Relaxed point defects in HgGa4Sb4Te (R3m)

Each is one defect in a periodic cell, named by the atoms that it adds and removes. Nearby atoms may have rearranged, and its site needn't be the most stable one. Unless it was free, the lattice is the bulk crystal's, which may come from another functional.

One interstitial Li atom (Ga64Hg16LiSb64Te16, charge +1), relaxed in r2SCAN:
161
Lattice="-17.5026 0 0 -8.7513 -15.1577 0 -8.7513 5.0526 18.0987" pbc="T T T"
Hg -19.694 -11.372 0.01
Hg -10.94 -11.374 0.015
Hg -15.318 -11.33 0.025
Hg -6.571 -11.281 0.034
Hg -17.429 -7.62 0.034
Hg -13.12 -7.595 0.008
Hg -8.753 -7.569 0.009
Hg -4.423 -7.603 0.029
Hg -15.309 -3.799 0.016
Hg -10.951 -3.802 0.008
Hg -6.565 -3.791 0.018
Hg -8.835 -0.056 0.035
Hg -13.092 -0.03 0.028
Li -2.188 -1.25 0.428
Sb -24.067 -11.365 2.748
Sb -19.695 -11.37 2.733
Sb -15.321 -11.372 2.744
Sb -10.944 -11.363 2.737
Sb -21.881 -7.579 2.746
Sb -17.505 -7.585 2.748
Sb -13.131 -7.583 2.734
Sb -8.752 -7.577 2.735
Sb -19.69 -3.801 2.715
Sb -15.315 -3.793 2.738
Sb -10.945 -3.791 2.734
Sb -6.57 -3.792 2.739
Sb -17.497 0.006 2.72
Sb -13.131 0.001 2.746
Sb -8.761 -0.002 2.749
Sb -4.388 0.004 2.719
Ga -26.261 -12.618 3.59
Ga -21.878 -12.629 3.595
Ga -17.51 -12.63 3.595
Ga -13.126 -12.622 3.591
Ga -24.071 -8.836 3.6
Ga -19.694 -8.846 3.595
Ga -15.313 -8.843 3.599
Ga -10.94 -8.835 3.589
Ga -21.889 -5.051 3.59
Ga -17.494 -5.056 3.591
Ga -13.127 -5.057 3.59
Ga -8.759 -5.052 3.59
Ga -19.693 -1.264 3.592
Ga -15.312 -1.272 3.592
Ga -10.946 -1.269 3.6
Ga -6.574 -1.271 3.59
Sb -19.692 -1.263 6.249
Sb -26.254 -12.632 6.251
Sb -21.879 -12.631 6.257
Sb -17.506 -12.633 6.257
Sb -13.128 -12.633 6.252
Sb -24.069 -8.839 6.259
Sb -19.691 -8.844 6.257
Sb -15.313 -8.844 6.258
Sb -10.94 -8.842 6.251
Sb -21.879 -5.051 6.251
Sb -17.505 -5.055 6.251
Sb -13.129 -5.054 6.251
Sb -8.753 -5.052 6.252
Sb -15.318 -1.265 6.252
Sb -10.942 -1.267 6.258
Sb -6.564 -1.261 6.251
Ga -26.254 -10.105 7.119
Ga -21.88 -10.104 7.121
Ga -17.501 -10.106 7.121
Ga -13.125 -10.106 7.119
Ga -24.066 -6.312 7.12
Ga -19.692 -6.316 7.116
Ga -15.315 -6.316 7.118
Ga -10.94 -6.315 7.114
Ga -21.883 -2.527 7.116
Ga -17.501 -2.53 7.116
Ga -13.129 -2.528 7.12
Ga -8.75 -2.527 7.119
Ga -19.69 1.268 7.115
Ga -15.315 1.262 7.117
Ga -10.94 1.26 7.122
Ga -6.564 1.265 7.118
Sb -26.253 -10.109 9.779
Sb -21.882 -10.106 9.782
Sb -17.502 -10.104 9.782
Sb -13.127 -10.107 9.78
Sb -24.065 -6.314 9.78
Sb -19.693 -6.313 9.775
Sb -15.319 -6.316 9.779
Sb -10.94 -6.315 9.771
Sb -21.878 -2.523 9.776
Sb -17.507 -2.527 9.777
Sb -13.13 -2.526 9.78
Sb -8.75 -2.523 9.78
Sb -19.691 1.26 9.776
Sb -15.317 1.259 9.776
Sb -10.938 1.262 9.783
Sb -6.561 1.264 9.777
Ga -28.441 -11.37 10.645
Ga -24.066 -11.374 10.649
Ga -19.691 -11.367 10.643
Ga -15.315 -11.369 10.646
Ga -26.256 -7.578 10.635
Ga -21.877 -7.578 10.646
Ga -17.509 -7.576 10.646
Ga -13.126 -7.576 10.636
Ga -24.064 -3.786 10.645
Ga -19.694 -3.788 10.648
Ga -15.318 -3.788 10.645
Ga -10.938 -3.79 10.636
Ga -21.878 0.002 10.649
Ga -17.504 -0.001 10.647
Ga -13.128 0.003 10.648
Ga -8.747 0.005 10.649
Sb -28.441 -11.374 13.307
Sb -24.061 -11.381 13.314
Sb -19.687 -11.371 13.308
Sb -15.317 -11.374 13.31
Sb -26.257 -7.582 13.296
Sb -21.873 -7.583 13.31
Sb -17.512 -7.58 13.31
Sb -13.123 -7.577 13.297
Sb -24.063 -3.791 13.307
Sb -19.692 -3.794 13.311
Sb -15.316 -3.789 13.307
Sb -10.936 -3.795 13.297
Sb -21.878 -0.002 13.311
Sb -17.501 -0.005 13.31
Sb -13.126 0.005 13.312
Sb -8.744 0.009 13.314
Ga -28.442 -8.847 14.148
Ga -24.063 -8.848 14.126
Ga -15.318 -8.841 14.123
Ga -26.249 -5.056 14.148
Ga -13.126 -5.05 14.149
Ga -10.933 -1.261 14.126
Ga -19.692 -8.853 14.169
Ga -21.879 -5.057 14.161
Ga -17.5 -5.052 14.159
Ga -24.064 -1.266 14.16
Ga -19.69 -1.266 14.16
Ga -15.31 -1.264 14.161
Ga -21.878 2.527 14.159
Ga -17.503 2.521 14.16
Ga -13.114 2.529 14.171
Ga -8.754 2.534 14.173
Te -19.687 -8.872 16.82
Te -32.71 -8.758 16.764
Te -28.447 -8.833 16.781
Te -24.192 -8.793 16.767
Te -30.621 -5.05 16.781
Te -26.261 -5.057 16.781
Te -21.872 -5.062 16.794
Te -17.516 -5.044 16.792
Te -28.425 -1.392 16.767
Te -24.053 -1.257 16.793
Te -19.692 -1.266 16.791
Te -15.311 -1.253 16.794
Te -26.272 2.543 16.825
Te -21.884 2.525 16.791
Te -17.5 2.51 16.793
Te -13.103 2.545 16.822
Hg -34.79 -9.996 18.074
Hg -22.083 -9.983 18.072
Hg -28.448 1.031 18.067
